Relaxed surfaces of CaFe4As12 (Im-3)

Miller indices refer to the conventional cell with roughly a = 8.3 Å. A slab's termination, or an adsorbate's site, needn't be the most stable one. Unless it was free, the lattice is the bulk crystal's, which may come from another functional.

A (100) slab (48 As, 4 Ca and 16 Fe atoms, net moment 1.6 μB), relaxed in r2SCAN with the first 25 atoms held:
68
Lattice="8.3144 0 0 0 8.3144 0 0 0 30.3762" pbc="T T F"
As 4.157 1.298 12.94
As 4.157 7.016 12.94
As 1.273 0 12.965
As 7.042 0 12.965
Fe 2.079 2.079 13.746
Fe 6.236 2.079 13.746
Fe 2.079 6.236 13.746
Fe 6.236 6.236 13.746
As 2.885 4.157 14.526
As 5.43 4.157 14.526
As 0 2.859 14.552
As 0 5.455 14.552
Ca 0 0 15.824
As 2.859 1.273 15.824
As 5.455 1.273 15.824
As 2.859 7.042 15.824
As 5.455 7.042 15.824
As 0 2.859 17.097
As 2.885 4.157 17.123
As 5.43 4.157 17.123
As 0 5.455 17.097
Fe 2.079 2.079 17.903
Fe 6.236 2.079 17.903
Fe 2.079 6.236 17.903
Fe 6.236 6.236 17.903
As 2.899 1.266 7.435
As 5.413 1.259 7.439
As 5.416 7.049 7.435
As 2.901 7.056 7.439
Ca 0 0 7.681
As 0.001 2.913 8.882
As -0.001 5.401 8.882
As 2.959 4.157 9.043
As 5.355 4.157 9.043
Fe 2.061 2.105 9.516
Fe 6.254 2.105 9.513
Fe 2.06 6.21 9.513
Fe 6.253 6.209 9.516
As 4.157 1.273 10.348
As 4.157 7.041 10.348
As 1.269 0 10.374
As 7.045 0 10.374
As 1.277 2.879 11.72
As 7.038 2.88 11.72
As 1.276 5.434 11.72
As 7.037 5.435 11.72
Ca 4.157 4.157 11.853
As 7.038 0.012 18.71
As 4.172 1.31 18.718
As 4.143 7.004 18.718
As 1.277 8.302 18.71
As 1.249 2.891 19.905
As 7.05 2.892 19.893
Ca 4.157 4.157 19.889
As 1.264 5.422 19.893
As 7.065 5.423 19.905
As 1.227 -0.001 21.328
As 7.088 0.001 21.328
As 4.157 1.27 21.329
As 4.157 7.044 21.329
Fe 2.039 2.142 22.04
Fe 6.281 2.144 22.031
Fe 2.033 6.17 22.031
Fe 6.276 6.173 22.04
As 2.949 4.154 22.711
As 5.366 4.16 22.711
As 0.003 2.928 22.829
As 8.312 5.387 22.829

A (110) slab (48 As, 4 Ca and 16 Fe atoms), relaxed in r2SCAN with the first 28 atoms held:
68
Lattice="8.3144 0 0 0 11.7583 0 0 0 25.8785" pbc="T T F"
As 2.885 3.858 10.653
As 5.43 3.858 10.653
As 1.273 9.737 10.653
As 7.042 9.737 10.653
Fe 2.079 0 11.571
Fe 6.236 0 11.571
As 0 1.122 11.553
As 0 4.757 11.59
Fe 2.079 5.879 11.571
Fe 6.236 5.879 11.571
As 4.157 7.001 11.553
As 4.157 10.636 11.59
As 2.885 2.022 12.489
As 5.43 2.022 12.489
As 1.273 7.901 12.489
As 7.042 7.901 12.489
As 0 2.958 13.389
As 4.157 8.837 13.389
As 2.859 4.979 13.611
As 5.455 4.979 13.611
As 1.298 10.858 13.611
As 7.016 10.858 13.611
Ca 4.157 0 14.511
Fe 2.079 2.94 14.511
Fe 6.236 2.94 14.511
Ca 0 5.879 14.511
Fe 2.079 8.819 14.511
Fe 6.236 8.819 14.511
As 4.157 2.94 7.563
As 1.255 4.978 7.599
As 7.059 4.978 7.599
As 0 8.819 7.563
As 2.902 10.857 7.599
As 5.412 10.857 7.599
Fe 2.147 2.981 8.576
Fe 6.168 2.981 8.576
Fe 2.011 8.86 8.576
Fe 6.304 8.86 8.576
Ca 4.157 5.792 8.739
Ca 0 11.672 8.739
As 2.875 0.835 9.514
As 5.44 0.835 9.514
As 1.283 6.714 9.514
As 7.032 6.714 9.514
As 0 2.883 9.685
As 4.157 8.762 9.685
As 1.258 0.955 15.353
As 7.057 0.955 15.353
As 2.899 6.834 15.353
As 5.415 6.834 15.353
As 4.157 2.898 15.681
As 0 8.777 15.681
As 1.266 3.762 16.542
As 7.049 3.762 16.542
As 2.892 9.641 16.542
As 5.423 9.641 16.542
As 4.157 0.926 17.301
As 0 6.805 17.301
Fe 2.117 5.843 17.371
Fe 6.197 5.843 17.371
Fe 2.04 11.722 17.371
Fe 6.274 11.722 17.371
As 4.157 4.723 17.456
As 0 10.602 17.456
As 1.212 1.95 18.282
As 7.102 1.95 18.282
As 2.945 7.829 18.282
As 5.37 7.829 18.282
